Relaxed surfaces of PdRhO2 (R-3m)

Miller indices refer to the conventional cell with roughly a = 3.0 Å, c = 18.0 Å. A slab's termination, or an adsorbate's site, needn't be the most stable one. Unless it was free, the lattice is the bulk crystal's, which may come from another functional.

A (01-12) slab (6 O, 3 Pd and 3 Rh atoms), relaxed in r2SCAN:
12
Lattice="3.0363 0 0 0 6.2785 0 0 0 20.505" pbc="T T F"
O 0 2.917 7.237
Rh 1.518 1.752 7.724
Pd 0 4.749 7.933
O 0 0.463 8.278
O 1.518 2.15 9.686
Rh 0 0.937 10.252
Pd 1.518 4.076 10.252
O 1.518 6.002 10.819
O 0 1.41 12.227
Pd 0 3.403 12.572
Rh 1.518 0.121 12.781
O 0 5.235 13.268

A (01-12) slab with CO added as an adsorbate (1 C, 13 O, 6 Pd and 6 Rh atoms), relaxed in r2SCAN with the first 14 atoms held:
26
Lattice="6.0726 0 0 0 6.2785 0 0 0 20.505" pbc="T T F"
O 0 2.917 5.987
O 3.036 2.917 5.987
Rh 1.518 1.752 6.474
Rh 4.554 1.752 6.474
Pd 0 4.749 6.683
Pd 3.036 4.749 6.683
O 0 0.463 7.028
O 3.036 0.463 7.028
O 1.518 2.15 8.436
O 4.554 2.15 8.436
Rh 0 0.937 9.002
Rh 3.036 0.937 9.002
Pd 1.518 4.076 9.002
Pd 4.554 4.076 9.002
O 1.518 5.991 9.604
O 4.554 6.009 9.567
O 0.005 1.441 10.967
O 3.032 1.44 10.967
Pd 0.026 3.435 11.3
Pd 3.011 3.435 11.3
Rh 4.555 0.144 11.514
Rh 1.518 0.221 11.637
O 3.062 5.25 12.028
O 6.046 5.25 12.029
C 1.521 0.78 13.388
O 1.524 1.093 14.484

A (01-12) slab (12 O, 6 Pd and 6 Rh atoms), relaxed in HSE06+D4 with the first 14 atoms held:
24
Lattice="6.0726 0 0 0 6.2785 0 0 0 20.505" pbc="T T F"
O 0 2.917 5.987
O 3.036 2.917 5.987
Rh 1.518 1.752 6.474
Rh 4.554 1.752 6.474
Pd 0 4.749 6.683
Pd 3.036 4.749 6.683
O 0 0.463 7.028
O 3.036 0.463 7.028
O 1.518 2.15 8.436
O 4.554 2.15 8.436
Rh 0 0.937 9.002
Rh 3.036 0.937 9.002
Pd 1.518 4.076 9.002
Pd 4.554 4.076 9.002
O 1.518 6.002 9.548
O 4.554 6.002 9.548
O 0 1.389 10.953
O 3.036 1.389 10.953
Pd 0 3.379 11.284
Pd 3.036 3.379 11.284
Rh 1.518 0.101 11.462
Rh 4.554 0.101 11.462
O 0 5.215 11.926
O 3.036 5.215 11.926

A (01-12) slab with CO added as an adsorbate (1 C, 13 O, 6 Pd and 6 Rh atoms), relaxed in HSE06+D4 with the first 14 atoms held:
26
Lattice="6.0726 0 0 0 6.2785 0 0 0 20.505" pbc="T T F"
O 0 2.917 5.987
O 3.036 2.917 5.987
Rh 1.518 1.752 6.474
Rh 4.554 1.752 6.474
Pd 0 4.749 6.683
Pd 3.036 4.749 6.683
O 0 0.463 7.028
O 3.036 0.463 7.028
O 1.518 2.15 8.436
O 4.554 2.15 8.436
Rh 0 0.937 9.002
Rh 3.036 0.937 9.002
Pd 1.518 4.076 9.002
Pd 4.554 4.076 9.002
O 4.554 6.007 9.548
O 1.518 5.994 9.563
O 0.009 1.416 10.951
O 3.028 1.415 10.951
Pd 0.019 3.407 11.277
Pd 3.018 3.407 11.277
Rh 4.555 0.125 11.454
Rh 1.518 0.189 11.564
O 3.056 5.237 11.938
O 6.053 5.237 11.938
C 1.518 0.703 13.337
O 1.518 0.99 14.431
